Relaxed structures from a DFT study of these cases:
- an N vacancy with added H near the interface of pseudomorphic Al0.25Ga0.75N on GaN(0001)
- an N vacancy near the interface of pseudomorphic Al0.25Ga0.75N on GaN(0001)

They can include metastable forms and reference structures, such as a clean host or a free molecule. Learned potentials proposed many of the starting structures, and made any amorphous part.

A periodic cell (Al20Ga140HN159, charge -1, net moment 1 μB), relaxed in r2SCAN:
320
Lattice="12.7344 0 0 0 11.0283 0 0 0 25.7721" pbc="T T T"
N 3.181 1.831 0.657
N 6.366 1.834 0.703
N 9.546 1.833 0.66
N 12.729 1.835 0.702
N 1.587 4.59 0.702
N 4.775 4.59 0.703
N 7.955 4.591 0.704
N 11.139 4.59 0.703
N 6.365 7.349 0.659
N 12.729 7.349 0.658
N 3.18 7.351 0.702
N 9.546 7.351 0.706
N 1.589 10.102 0.702
N 4.771 10.101 0.704
N 7.957 10.104 0.709
N 11.136 10.104 0.706
Ga 1.592 0.915 1.326
Ga 4.769 0.915 1.329
Ga 7.961 0.917 1.336
Ga 11.132 0.917 1.332
Ga 3.181 3.665 1.326
Ga 6.367 3.67 1.34
Ga 9.546 3.665 1.331
Ga 12.729 3.671 1.339
Ga 1.582 6.433 1.328
Ga 4.778 6.434 1.327
Ga 7.95 6.432 1.335
Ga 11.142 6.433 1.33
Ga 3.179 9.186 1.344
Ga 6.364 9.179 1.336
Ga 9.547 9.186 1.349
Ga 12.73 9.181 1.333
N 1.588 0.909 3.274
N 4.777 0.908 3.279
N 7.959 0.914 3.289
N 11.135 0.914 3.283
N 3.184 3.665 3.277
N 6.37 3.667 3.285
N 9.546 3.667 3.283
N 12.728 3.669 3.285
N 1.585 6.432 3.279
N 4.775 6.434 3.276
N 7.953 6.429 3.288
N 11.138 6.432 3.28
N 3.179 9.186 3.292
N 6.365 9.182 3.289
N 9.547 9.186 3.297
N 12.73 9.186 3.286
Ga 3.182 1.821 3.911
Ga 6.365 1.831 3.928
Ga 9.549 1.833 3.935
Ga 12.732 1.827 3.918
Ga 1.589 4.59 3.91
Ga 4.781 4.594 3.907
Ga 7.958 4.59 3.929
Ga 11.135 4.594 3.918
Ga 3.182 7.347 3.922
Ga 6.363 7.346 3.935
Ga 9.546 7.347 3.932
Ga 12.727 7.349 3.926
Ga 1.588 10.103 3.932
Ga 4.772 10.101 3.933
Ga 7.955 10.104 3.934
Ga 11.14 10.106 3.934
N 4.793 4.598 5.847
N 0 1.824 5.864
N 3.184 1.807 5.85
N 6.365 1.829 5.879
N 9.552 1.833 5.886
N 1.593 4.586 5.855
N 7.959 4.59 5.879
N 11.132 4.597 5.863
N 3.182 7.345 5.87
N 6.362 7.345 5.885
N 9.543 7.351 5.883
N 12.725 7.35 5.872
N 1.589 10.101 5.885
N 4.77 10.095 5.885
N 7.954 10.104 5.886
N 11.139 10.108 5.886
Ga 3.207 3.653 6.45
Ga 1.59 0.915 6.525
Ga 4.773 0.906 6.524
Ga 7.958 0.915 6.527
Ga 11.148 0.919 6.534
Ga 6.366 3.67 6.521
Ga 9.551 3.675 6.525
Ga 12.723 3.667 6.484
Ga 1.585 6.428 6.498
Ga 4.766 6.423 6.524
Ga 7.954 6.427 6.528
Ga 11.137 6.43 6.524
Ga 3.176 9.176 6.535
Ga 6.363 9.182 6.53
Ga 9.549 9.189 6.53
Ga 12.73 9.185 6.53
N 3.239 3.634 8.353
N 12.706 3.672 8.419
N 1.572 6.426 8.44
N 1.591 0.923 8.477
N 4.78 0.894 8.474
N 7.962 0.914 8.478
N 11.154 0.93 8.487
N 6.372 3.665 8.473
N 9.548 3.678 8.472
N 4.756 6.42 8.476
N 7.948 6.43 8.479
N 11.13 6.437 8.47
N 3.168 9.167 8.492
N 6.362 9.178 8.48
N 9.55 9.196 8.484
N 12.728 9.189 8.478
Ga 1.608 4.555 8.991
Ga 3.194 1.843 9.108
Ga 6.364 1.826 9.117
Ga 9.554 1.843 9.118
Ga 0.012 1.872 9.138
Ga 4.762 4.571 9.104
Ga 7.957 4.59 9.12
Ga 11.143 4.601 9.125
Ga 3.147 7.314 9.14
Ga 6.346 7.337 9.12
Ga 12.726 7.344 9.131
Ga 9.541 7.353 9.12
Ga 1.582 10.114 9.125
Ga 4.763 10.088 9.124
Ga 7.95 10.105 9.12
Ga 11.146 10.121 9.128
H 2.15 4.131 10.464
N 3.223 1.797 11.063
N 6.366 1.815 11.074
N 9.548 1.852 11.069
N 0.049 1.986 11.092
N 4.793 4.574 11.062
N 7.945 4.597 11.073
N 11.077 4.629 11.067
N 3.068 7.243 11.094
N 6.325 7.335 11.071
N 9.509 7.38 11.074
N 12.672 7.409 11.069
N 1.573 10.131 11.08
N 4.747 10.055 11.078
N 7.938 10.111 11.075
N 11.141 10.176 11.082
Ga 4.776 0.875 11.712
Ga 7.966 0.919 11.711
Ga 1.597 0.962 11.71
Ga 11.182 1.007 11.709
Ga 3.197 3.651 11.741
Ga 6.365 3.662 11.7
Ga 9.54 3.687 11.714
Ga 0.099 3.96 11.736
Ga 4.719 6.402 11.711
Ga 7.929 6.435 11.708
Ga 11.106 6.461 11.703
Ga 3.128 9.125 11.698
Ga 6.351 9.168 11.711
Ga 9.55 9.221 11.698
Ga 12.717 9.214 11.716
Ga 1.398 6.224 11.763
N 3.172 9.181 13.649
N 9.544 9.2 13.649
N 1.622 0.94 13.679
N 4.746 0.921 13.678
N 7.989 0.938 13.675
N 11.112 0.953 13.673
N 3.205 3.621 13.733
N 9.541 3.646 13.68
N 6.366 3.671 13.652
N 12.717 3.683 13.71
N 4.793 6.445 13.678
N 7.916 6.452 13.673
N 11.157 6.462 13.677
N 6.362 9.148 13.674
N 12.72 9.166 13.682
N 1.54 6.469 13.752
Al 3.187 1.823 14.292
Ga 6.362 1.834 14.287
Al 9.55 1.845 14.274
Ga 0 1.853 14.288
Ga 1.592 4.596 14.296
Ga 4.779 4.592 14.303
Ga 7.952 4.595 14.287
Ga 11.133 4.605 14.298
Ga 3.165 7.346 14.292
Al 6.353 7.346 14.272
Ga 9.538 7.359 14.283
Al 12.717 7.364 14.293
Ga 1.584 10.111 14.283
Ga 4.764 10.095 14.282
Ga 7.95 10.11 14.284
Ga 11.135 10.126 14.282
N 3.182 1.826 16.188
N 9.545 1.84 16.173
N 6.363 1.872 16.249
N 7.921 4.577 16.249
N 6.359 7.35 16.171
N 9.538 7.392 16.247
N 12.715 7.359 16.191
N 1.617 10.089 16.249
N 4.738 10.086 16.246
N 7.981 10.092 16.245
N 11.101 10.097 16.246
N 12.731 1.87 16.257
N 1.561 4.574 16.269
N 4.809 4.579 16.264
N 11.161 4.584 16.262
N 3.182 7.389 16.26
Ga 4.768 0.915 16.85
Ga 7.961 0.923 16.845
Ga 11.132 0.925 16.847
Ga 3.181 3.665 16.847
Al 6.364 3.674 16.848
Ga 9.544 3.671 16.849
Al 12.729 3.677 16.84
Ga 1.577 6.437 16.842
Ga 7.944 6.437 16.845
Al 3.176 9.188 16.845
Ga 6.36 9.18 16.844
Al 9.543 9.193 16.84
Ga 12.724 9.189 16.849
Ga 1.591 0.918 16.852
Ga 4.775 6.437 16.852
Ga 11.134 6.441 16.854
N 6.364 3.673 18.742
N 12.727 3.675 18.739
N 3.178 9.191 18.741
N 9.544 9.19 18.736
N 1.619 0.936 18.813
N 4.74 0.934 18.81
N 7.987 0.936 18.806
N 11.102 0.938 18.809
N 3.181 3.634 18.811
N 9.543 3.636 18.81
N 1.552 6.453 18.809
N 4.804 6.451 18.813
N 7.919 6.451 18.807
N 11.166 6.453 18.814
N 6.362 9.15 18.805
N 12.727 9.154 18.81
Al 3.18 1.835 19.407
Ga 6.364 1.841 19.408
Al 9.545 1.837 19.407
Ga 12.729 1.844 19.406
Ga 1.581 4.591 19.402
Ga 4.776 4.59 19.407
Ga 7.948 4.591 19.409
Ga 11.142 4.591 19.406
Ga 3.176 7.357 19.406
Al 6.362 7.351 19.408
Ga 9.543 7.359 19.408
Al 12.728 7.352 19.405
Ga 1.591 10.105 19.409
Ga 4.765 10.103 19.408
Ga 7.959 10.104 19.405
Ga 11.13 10.106 19.407
N 3.18 1.835 21.298
N 9.546 1.836 21.297
N 6.363 7.351 21.298
N 12.729 7.351 21.297
N 6.363 1.873 21.368
N 12.729 1.874 21.367
N 1.554 4.574 21.365
N 4.805 4.574 21.368
N 7.921 4.574 21.368
N 11.17 4.574 21.367
N 3.179 7.388 21.367
N 9.544 7.389 21.368
N 1.62 10.087 21.369
N 4.738 10.087 21.367
N 7.987 10.088 21.366
N 11.103 10.088 21.367
Ga 1.593 0.92 21.967
Ga 4.765 0.919 21.968
Ga 7.961 0.92 21.968
Ga 11.131 0.92 21.968
Ga 3.179 3.666 21.965
Al 6.363 3.673 21.969
Ga 9.546 3.666 21.968
Al 12.73 3.674 21.967
Ga 1.58 6.434 21.965
Ga 4.777 6.435 21.967
Ga 7.948 6.435 21.969
Ga 11.143 6.435 21.967
Al 3.179 9.187 21.968
Ga 6.363 9.181 21.968
Al 9.545 9.188 21.97
Ga 12.728 9.181 21.967
N 1.622 0.936 23.924
N 4.737 0.935 23.924
N 7.99 0.935 23.924
N 11.103 0.935 23.924
N 3.179 3.632 23.923
N 9.546 3.632 23.924
N 6.364 3.672 23.861
N 12.73 3.673 23.86
N 1.552 6.45 23.923
N 4.807 6.45 23.924
N 7.92 6.45 23.924
N 11.172 6.451 23.924
N 6.364 9.147 23.924
N 12.729 9.147 23.924
N 3.18 9.187 23.86
N 9.546 9.188 23.862
Al 3.18 1.834 24.533
Ga 6.364 1.838 24.526
Al 9.546 1.834 24.535
Ga 12.73 1.839 24.524
Ga 1.584 4.59 24.524
Ga 4.776 4.589 24.524
Ga 7.952 4.59 24.526
Ga 11.142 4.59 24.525
Al 6.364 7.349 24.535
Al 12.729 7.349 24.534
Ga 3.179 7.353 24.524
Ga 9.546 7.354 24.527
Ga 1.591 10.103 24.524
Ga 4.768 10.102 24.526
Ga 7.959 10.104 24.529
Ga 11.134 10.103 24.527

A periodic cell (Al20Ga140HN159, charge -1, net moment 1 μB), relaxed in r2SCAN:
320
Lattice="12.7344 0 0 0 11.0283 0 0 0 25.7721" pbc="T T T"
N 3.177 1.843 0.66
N 6.36 1.845 0.709
N 9.544 1.842 0.662
N 12.729 1.844 0.705
N 1.584 4.598 0.704
N 4.771 4.598 0.705
N 7.95 4.598 0.708
N 11.138 4.597 0.704
N 3.179 7.359 0.705
N 6.361 7.356 0.661
N 9.544 7.358 0.705
N 12.728 7.357 0.659
N 1.588 10.115 0.704
N 4.769 10.115 0.707
N 7.954 10.112 0.707
N 11.134 10.113 0.705
Ga 1.592 0.929 1.338
Ga 4.762 0.929 1.339
Ga 7.957 0.927 1.336
Ga 11.132 0.928 1.336
Ga 3.177 3.675 1.336
Ga 9.544 3.675 1.336
Ga 12.728 3.681 1.346
Ga 1.581 6.441 1.333
Ga 4.775 6.439 1.335
Ga 7.947 6.44 1.335
Ga 11.141 6.44 1.332
Ga 3.178 9.197 1.344
Ga 6.361 9.189 1.335
Ga 9.545 9.195 1.346
Ga 12.729 9.191 1.331
Ga 6.359 3.681 1.351
N 1.588 0.935 3.29
N 4.762 0.935 3.292
N 7.952 0.929 3.289
N 11.134 0.932 3.288
N 3.175 3.686 3.287
N 6.356 3.687 3.3
N 9.542 3.684 3.288
N 12.726 3.687 3.293
N 1.583 6.446 3.283
N 4.772 6.44 3.287
N 7.949 6.443 3.288
N 11.135 6.442 3.282
N 3.177 9.205 3.29
N 6.359 9.198 3.288
N 9.543 9.199 3.294
N 12.727 9.203 3.281
Ga 6.359 1.848 3.935
Ga 9.543 1.848 3.935
Ga 3.174 1.857 3.948
Ga 12.727 1.851 3.937
Ga 1.584 4.607 3.931
Ga 4.76 4.603 3.942
Ga 7.951 4.605 3.934
Ga 11.135 4.605 3.933
Ga 3.18 7.365 3.921
Ga 6.359 7.361 3.934
Ga 9.544 7.36 3.93
Ga 12.723 7.366 3.923
Ga 1.584 10.124 3.928
Ga 4.769 10.124 3.931
Ga 7.951 10.119 3.931
Ga 11.136 10.121 3.929
N 3.172 1.871 5.901
N 6.359 1.852 5.885
N 9.54 1.851 5.883
N 12.727 1.857 5.886
N 1.579 4.619 5.874
N 4.753 4.604 5.896
N 7.948 4.606 5.885
N 11.134 4.607 5.882
N 3.187 7.376 5.864
N 6.361 7.366 5.883
N 9.541 7.363 5.88
N 12.715 7.376 5.864
N 1.584 10.13 5.877
N 4.771 10.133 5.88
N 7.951 10.122 5.882
N 11.133 10.126 5.878
Ga 1.584 0.939 6.533
Ga 4.763 0.942 6.532
Ga 7.949 0.932 6.527
Ga 11.135 0.935 6.524
Ga 0.001 3.7 6.546
Ga 6.352 3.69 6.532
Ga 9.544 3.689 6.528
Ga 4.766 6.446 6.523
Ga 7.951 6.445 6.525
Ga 11.137 6.445 6.522
Ga 1.583 6.464 6.498
Ga 3.177 9.211 6.517
Ga 6.357 9.205 6.525
Ga 9.544 9.202 6.523
Ga 12.727 9.209 6.52
Ga 3.146 3.712 6.577
N 1.587 6.528 8.406
N 1.587 0.942 8.481
N 4.763 0.949 8.48
N 7.949 0.927 8.478
N 11.129 0.932 8.471
N 0.003 3.703 8.492
N 3.12 3.735 8.54
N 6.35 3.689 8.483
N 9.54 3.685 8.478
N 4.774 6.445 8.469
N 7.953 6.441 8.475
N 11.137 6.442 8.471
N 3.185 9.23 8.464
N 6.359 9.203 8.475
N 9.543 9.196 8.476
N 12.724 9.224 8.467
Ga 9.543 1.847 9.116
Ga 3.167 1.882 9.136
Ga 6.359 1.85 9.123
Ga 12.725 1.858 9.116
Ga 4.748 4.609 9.133
Ga 7.949 4.603 9.118
Ga 11.143 4.601 9.122
Ga 3.187 7.387 9.092
Ga 6.361 7.36 9.115
Ga 9.549 7.353 9.116
Ga 12.73 7.382 9.102
Ga 1.587 10.132 9.115
Ga 4.771 10.136 9.118
Ga 7.952 10.115 9.116
Ga 11.135 10.123 9.116
Ga 1.532 4.759 9.305
N 0.011 7.353 11.048
N 3.228 7.394 11.037
N 3.212 1.826 11.079
N 6.375 1.828 11.079
N 9.54 1.823 11.07
N 12.685 1.751 11.059
N 4.814 4.589 11.081
N 7.965 4.588 11.072
N 11.117 4.577 11.078
N 6.379 7.344 11.066
N 9.555 7.328 11.069
N 1.593 10.118 11.069
N 4.791 10.113 11.071
N 7.958 10.098 11.072
N 11.133 10.075 11.068
Ga 1.659 6.263 11.494
Ga 1.595 0.934 11.707
Ga 4.783 0.91 11.715
Ga 7.957 0.904 11.712
Ga 11.114 0.871 11.711
Ga 12.682 3.59 11.704
Ga 6.385 3.666 11.708
Ga 9.539 3.659 11.717
Ga 4.772 6.43 11.699
Ga 7.962 6.421 11.709
Ga 11.171 6.42 11.695
Ga 0.014 9.169 11.697
Ga 3.184 9.194 11.689
Ga 6.366 9.176 11.705
Ga 9.548 9.163 11.695
H 1.58 3.63 11.763
Ga 3.229 3.68 11.796
N 1.56 6.384 13.574
N 3.181 9.168 13.642
N 9.547 9.169 13.646
N 1.624 0.926 13.676
N 4.751 0.909 13.681
N 7.988 0.917 13.676
N 11.103 0.906 13.677
N 9.543 3.618 13.679
N 12.692 3.647 13.682
N 6.378 3.657 13.659
N 4.813 6.434 13.667
N 7.929 6.433 13.674
N 11.169 6.431 13.662
N 0.004 9.131 13.662
N 6.37 9.136 13.67
N 3.238 3.604 13.767
Al 0.021 7.309 14.219
Ga 3.161 7.308 14.233
Al 3.194 1.805 14.296
Ga 6.367 1.82 14.291
Al 9.55 1.817 14.277
Ga 12.727 1.812 14.29
Ga 1.593 4.555 14.255
Ga 4.799 4.587 14.312
Ga 7.961 4.578 14.291
Ga 11.13 4.581 14.293
Al 6.367 7.336 14.268
Ga 9.555 7.333 14.279
Ga 1.592 10.091 14.273
Ga 4.774 10.08 14.282
Ga 7.959 10.09 14.283
Ga 11.146 10.078 14.28
N 0.007 7.326 16.136
N 3.184 1.805 16.191
N 9.55 1.82 16.174
N 1.558 4.554 16.234
N 6.369 7.337 16.167
N 3.177 7.364 16.215
N 9.551 7.371 16.241
N 1.621 10.071 16.237
N 4.745 10.069 16.244
N 7.99 10.075 16.244
N 11.112 10.068 16.241
N 12.732 1.849 16.252
N 6.367 1.857 16.253
N 4.818 4.567 16.268
N 7.929 4.561 16.251
N 11.166 4.563 16.254
Ga 1.594 0.897 16.848
Ga 7.965 0.905 16.846
Ga 11.136 0.9 16.844
Ga 3.183 3.651 16.832
Ga 9.55 3.653 16.849
Al 12.733 3.658 16.831
Ga 1.586 6.412 16.827
Ga 4.776 6.428 16.839
Ga 7.954 6.421 16.843
Ga 11.154 6.424 16.834
Ga 0.002 9.154 16.826
Al 3.18 9.164 16.825
Ga 6.368 9.165 16.842
Al 9.551 9.172 16.837
Ga 4.771 0.898 16.851
Al 6.37 3.66 16.851
N 6.368 3.661 18.743
N 12.732 3.662 18.73
N 3.181 9.174 18.724
N 9.549 9.177 18.732
N 1.622 0.922 18.808
N 4.743 0.922 18.81
N 7.991 0.924 18.807
N 11.106 0.922 18.805
N 3.182 3.624 18.799
N 9.549 3.624 18.809
N 1.557 6.438 18.794
N 4.806 6.444 18.802
N 7.925 6.44 18.804
N 11.176 6.441 18.798
N 6.366 9.139 18.803
N 12.733 9.135 18.793
Al 3.182 1.825 19.401
Ga 6.366 1.83 19.409
Al 9.55 1.824 19.406
Ga 12.732 1.831 19.402
Ga 1.585 4.578 19.397
Ga 4.777 4.581 19.399
Ga 7.953 4.58 19.408
Ga 11.148 4.58 19.4
Al 0 7.338 19.399
Ga 3.179 7.345 19.4
Al 6.365 7.34 19.403
Ga 9.551 7.346 19.402
Ga 1.595 10.089 19.399
Ga 4.766 10.089 19.403
Ga 7.963 10.093 19.405
Ga 11.137 10.09 19.4
N 3.181 1.83 21.293
N 9.548 1.83 21.296
N 6.364 7.345 21.294
N 12.732 7.344 21.29
N 6.365 1.868 21.368
N 12.731 1.869 21.363
N 1.556 4.568 21.36
N 4.805 4.569 21.362
N 7.923 4.569 21.367
N 11.173 4.569 21.361
N 3.18 7.383 21.362
N 9.548 7.383 21.363
N 1.622 10.081 21.361
N 4.738 10.081 21.363
N 7.989 10.082 21.365
N 11.107 10.081 21.362
Ga 1.595 0.915 21.963
Ga 4.765 0.915 21.966
Ga 7.962 0.915 21.969
Ga 11.134 0.915 21.966
Ga 3.18 3.662 21.964
Al 6.363 3.67 21.968
Ga 9.549 3.662 21.967
Al 12.731 3.669 21.965
Ga 1.582 6.429 21.964
Ga 4.778 6.43 21.965
Ga 7.95 6.43 21.967
Ga 11.147 6.43 21.965
Al 3.18 9.182 21.967
Ga 6.363 9.175 21.967
Al 9.548 9.183 21.967
Ga 12.732 9.175 21.965
N 1.622 0.938 23.921
N 4.736 0.937 23.923
N 7.989 0.937 23.926
N 11.103 0.937 23.923
N 3.179 3.634 23.921
N 9.546 3.634 23.924
N 6.362 3.674 23.861
N 12.73 3.674 23.858
N 1.552 6.451 23.921
N 4.806 6.452 23.922
N 7.919 6.452 23.924
N 11.173 6.452 23.922
N 6.362 9.148 23.924
N 12.73 9.148 23.922
N 3.179 9.189 23.86
N 9.546 9.188 23.859
Al 3.179 1.837 24.535
Ga 6.362 1.841 24.529
Al 9.546 1.837 24.537
Ga 12.73 1.841 24.526
Ga 1.583 4.591 24.526
Ga 4.774 4.591 24.527
Ga 7.95 4.591 24.528
Ga 11.142 4.591 24.526
Ga 3.179 7.355 24.527
Al 6.362 7.351 24.536
Ga 9.546 7.355 24.526
Al 12.73 7.351 24.534
Ga 1.591 10.107 24.526
Ga 4.767 10.107 24.528
Ga 7.958 10.106 24.528
Ga 11.134 10.106 24.526

A periodic cell (Al20Ga140HN159, charge +4), relaxed in r2SCAN:
320
Lattice="12.7344 0 0 0 11.0283 0 0 0 25.7721" pbc="T T T"
N -0.001 1.838 0.729
N 3.183 1.837 0.682
N 6.367 1.836 0.721
N 9.55 1.835 0.677
N 1.589 4.591 0.733
N 4.775 4.59 0.727
N 7.957 4.591 0.722
N 11.145 4.59 0.728
N 0.001 7.348 0.682
N 6.367 7.35 0.677
N 3.182 7.35 0.728
N 9.55 7.351 0.722
N 1.593 10.105 0.722
N 4.774 10.105 0.721
N 7.96 10.105 0.721
N 11.14 10.105 0.722
Ga 1.596 0.917 1.331
Ga 4.773 0.917 1.331
Ga 7.963 0.917 1.332
Ga 11.134 0.917 1.332
Ga 3.183 3.667 1.338
Ga 6.369 3.671 1.343
Ga 9.548 3.666 1.331
Ga 1.586 6.433 1.339
Ga 4.782 6.434 1.331
Ga 7.953 6.433 1.333
Ga 11.144 6.434 1.331
Ga 3.184 9.189 1.342
Ga 6.367 9.181 1.333
Ga 9.549 9.187 1.344
Ga 12.733 9.183 1.331
Ga -0.001 3.673 1.351
N 1.593 0.911 3.298
N 4.777 0.913 3.295
N 7.96 0.914 3.296
N 11.137 0.913 3.298
N 0 3.671 3.326
N 3.182 3.669 3.316
N 6.369 3.669 3.303
N 9.548 3.667 3.297
N 1.59 6.427 3.317
N 4.78 6.431 3.296
N 7.956 6.428 3.297
N 11.14 6.43 3.298
N 3.185 9.187 3.304
N 6.368 9.183 3.297
N 9.549 9.184 3.304
N 12.733 9.185 3.296
Ga 3.187 1.821 3.904
Ga 6.37 1.83 3.912
Ga 9.546 1.831 3.914
Ga 12.731 1.819 3.902
Ga 1.593 4.59 3.916
Ga 4.786 4.595 3.902
Ga 7.959 4.592 3.911
Ga 11.13 4.594 3.903
Ga 6.371 7.35 3.916
Ga 9.546 7.348 3.913
Ga 3.193 7.352 3.903
Ga 12.724 7.353 3.907
Ga 1.591 10.099 3.91
Ga 4.78 10.103 3.912
Ga 7.957 10.105 3.913
Ga 11.139 10.101 3.911
N 3.189 1.814 5.879
N 6.369 1.831 5.884
N 9.547 1.831 5.884
N 12.731 1.811 5.883
N 4.79 4.594 5.879
N 7.958 4.591 5.884
N 11.127 4.594 5.884
N 6.369 7.346 5.885
N 9.548 7.345 5.884
N 3.197 7.354 5.88
N 12.722 7.354 5.883
N 1.592 10.095 5.883
N 4.78 10.1 5.884
N 7.959 10.102 5.883
N 11.138 10.097 5.883
N 1.592 4.587 5.955
Ga 3.233 3.641 6.433
Ga 12.688 3.64 6.43
Ga 1.592 6.481 6.436
Ga 1.597 0.899 6.485
Ga 4.79 0.902 6.495
Ga 7.957 0.907 6.498
Ga 11.125 0.899 6.487
Ga 6.379 3.665 6.494
Ga 9.536 3.664 6.492
Ga 4.786 6.431 6.494
Ga 7.958 6.428 6.497
Ga 11.131 6.433 6.493
Ga 3.191 9.193 6.495
Ga 6.373 9.182 6.498
Ga 9.544 9.181 6.497
Ga 12.729 9.194 6.497
N 1.602 0.9 8.463
N 4.779 0.909 8.47
N 7.958 0.91 8.471
N 11.131 0.902 8.461
N 12.711 3.647 8.485
N 3.208 3.652 8.467
N 6.367 3.666 8.473
N 9.546 3.665 8.47
N 1.591 6.449 8.472
N 4.777 6.425 8.472
N 7.958 6.427 8.47
N 11.142 6.428 8.475
N 0.001 9.181 8.475
N 3.186 9.18 8.475
N 6.37 9.18 8.468
N 9.546 9.178 8.472
Ga 1.594 4.584 8.585
Ga 12.733 1.78 9.037
Ga 3.189 1.808 9.068
Ga 6.372 1.826 9.086
Ga 9.543 1.826 9.081
Ga 4.793 4.598 9.069
Ga 7.956 4.595 9.074
Ga 11.115 4.599 9.055
Ga 9.54 7.348 9.091
Ga 3.203 7.35 9.074
Ga 6.374 7.35 9.09
Ga 12.719 7.352 9.075
Ga 1.595 10.091 9.088
Ga 4.787 10.098 9.077
Ga 7.956 10.102 9.09
Ga 11.132 10.093 9.076
N 0.008 1.75 11.013
N 3.18 1.814 11.045
N 4.785 4.608 11.047
N 7.964 4.609 11.049
N 4.793 10.095 11.048
N 11.131 10.088 11.05
N 6.369 1.833 11.059
N 9.552 1.838 11.057
N 11.134 4.599 11.05
N 3.203 7.34 11.054
N 6.366 7.344 11.057
N 9.555 7.337 11.066
N 12.721 7.338 11.059
N 1.594 10.092 11.065
N 7.957 10.105 11.059
Ga 12.451 3.446 11.648
Ga 1.607 0.885 11.719
Ga 4.824 0.867 11.709
Ga 7.959 0.904 11.704
Ga 11.091 0.861 11.7
Ga 6.422 3.663 11.685
Ga 9.498 3.661 11.691
Ga 4.801 6.439 11.727
Ga 7.954 6.441 11.705
Ga 11.122 6.437 11.715
Ga 3.215 9.23 11.698
Ga 6.383 9.176 11.706
Ga 9.534 9.178 11.688
Ga 12.711 9.229 11.711
Ga 3.535 3.471 11.821
Ga 1.599 6.808 11.832
N 0.238 3.661 13.457
N 6.359 3.666 13.625
H 12.418 4.509 13.607
N 3.185 9.192 13.636
N 9.552 9.214 13.633
N 1.623 0.942 13.664
N 4.749 0.927 13.656
N 7.991 0.942 13.659
N 11.119 0.959 13.652
N 3.263 3.617 13.672
N 9.505 3.636 13.654
N 11.162 6.445 13.677
N 1.57 6.455 13.68
N 4.812 6.452 13.673
N 7.927 6.453 13.667
N 12.732 9.144 13.663
N 6.37 9.156 13.662
Ga 0.005 1.79 14.322
Al 3.2 1.794 14.315
Ga 6.371 1.828 14.306
Al 9.539 1.827 14.296
Ga 1.758 4.617 14.311
Ga 4.835 4.619 14.34
Ga 7.885 4.606 14.312
Ga 3.232 7.384 14.338
Al 6.373 7.368 14.293
Ga 9.504 7.417 14.311
Al 12.714 7.363 14.33
Ga 1.594 10.098 14.309
Ga 4.788 10.104 14.309
Ga 7.951 10.121 14.302
Ga 11.14 10.113 14.309
Ga 10.727 4.781 14.489
N 3.185 1.84 16.177
N 9.549 1.843 16.171
N 6.366 1.878 16.243
N 12.731 1.896 16.229
N 1.568 4.581 16.212
N 7.925 4.58 16.247
N -0.001 7.356 16.188
N 6.367 7.355 16.171
N 9.55 7.395 16.246
N 1.621 10.099 16.242
N 4.744 10.093 16.244
N 7.989 10.095 16.241
N 11.114 10.101 16.242
N 4.809 4.583 16.258
N 11.146 4.592 16.286
N 3.185 7.393 16.256
Ga 1.602 0.927 16.88
Ga 4.775 0.92 16.881
Ga 7.959 0.919 16.877
Ga 11.128 0.929 16.879
Ga 9.511 3.641 16.925
Al 0.004 3.686 16.858
Ga 3.193 3.663 16.889
Al 6.365 3.672 16.882
Ga 1.589 6.447 16.885
Ga 4.79 6.446 16.891
Ga 7.946 6.445 16.885
Ga 11.147 6.482 16.922
Ga 0.001 9.199 16.884
Al 3.185 9.202 16.875
Ga 6.368 9.186 16.877
Al 9.546 9.205 16.871
N 12.733 3.687 18.728
N 3.18 9.195 18.747
N 9.551 9.195 18.745
N 1.62 0.945 18.81
N 4.741 0.941 18.815
N 7.991 0.941 18.813
N 11.11 0.945 18.811
N 3.18 3.642 18.814
N 9.545 3.639 18.838
N 6.366 3.679 18.752
N 1.558 6.453 18.813
N 4.807 6.456 18.82
N 7.926 6.455 18.818
N 11.173 6.46 18.835
N 0 9.157 18.816
N 6.366 9.155 18.813
Al 3.183 1.84 19.435
Ga 6.366 1.846 19.442
Al 9.548 1.833 19.444
Ga 12.733 1.853 19.437
Ga 1.584 4.595 19.443
Ga 4.781 4.595 19.444
Ga 11.15 4.594 19.447
Al 0.004 7.36 19.444
Ga 3.184 7.365 19.442
Al 6.366 7.358 19.438
Ga 9.543 7.37 19.45
Ga 1.597 10.111 19.441
Ga 4.769 10.108 19.44
Ga 7.963 10.108 19.438
Ga 11.135 10.11 19.44
Ga 7.944 4.598 19.453
N 3.182 1.84 21.311
N 9.55 1.837 21.317
N 0.002 7.354 21.316
N 6.366 7.353 21.313
N -0.001 1.881 21.378
N 6.366 1.877 21.383
N 1.557 4.577 21.381
N 4.806 4.577 21.383
N 7.924 4.578 21.389
N 11.176 4.577 21.383
N 3.182 7.391 21.382
N 9.55 7.392 21.387
N 1.623 10.094 21.381
N 4.741 10.091 21.381
N 7.991 10.091 21.38
N 11.11 10.093 21.381
Ga 1.597 0.926 21.995
Ga 4.766 0.924 21.994
Ga 7.964 0.922 21.996
Ga 11.136 0.924 21.996
Al -0.001 3.678 21.998
Ga 3.182 3.668 21.996
Al 6.364 3.676 21.997
Ga 9.55 3.668 21.997
Ga 1.585 6.438 21.998
Ga 4.781 6.439 21.996
Ga 7.95 6.44 21.999
Ga 11.149 6.439 21.997
Ga -0.001 9.185 21.996
Al 3.183 9.192 21.994
Ga 6.366 9.184 21.994
Al 9.55 9.194 21.995
N 1.625 0.94 23.944
N 4.739 0.938 23.942
N 7.992 0.938 23.942
N 11.109 0.939 23.943
N 3.181 3.636 23.945
N 9.551 3.636 23.944
N 0 3.676 23.884
N 6.365 3.675 23.882
N 1.557 6.451 23.946
N 4.808 6.452 23.945
N 7.923 6.453 23.944
N 11.177 6.452 23.945
N -0.001 9.149 23.944
N 6.366 9.15 23.941
N 3.182 9.188 23.88
N 9.55 9.19 23.88
Ga -0.001 1.842 24.545
Ga 6.366 1.841 24.541
Ga 1.587 4.591 24.547
Ga 4.777 4.592 24.544
Ga 7.954 4.592 24.542
Ga 11.146 4.591 24.545
Ga 3.182 7.356 24.544
Ga 9.55 7.357 24.542
Ga 1.595 10.106 24.54
Ga 4.771 10.106 24.54
Ga 7.962 10.106 24.542
Ga 11.138 10.106 24.542
Al 3.183 1.837 24.553
Al 9.55 1.836 24.55
Al 0 7.351 24.553
Al 6.366 7.352 24.551
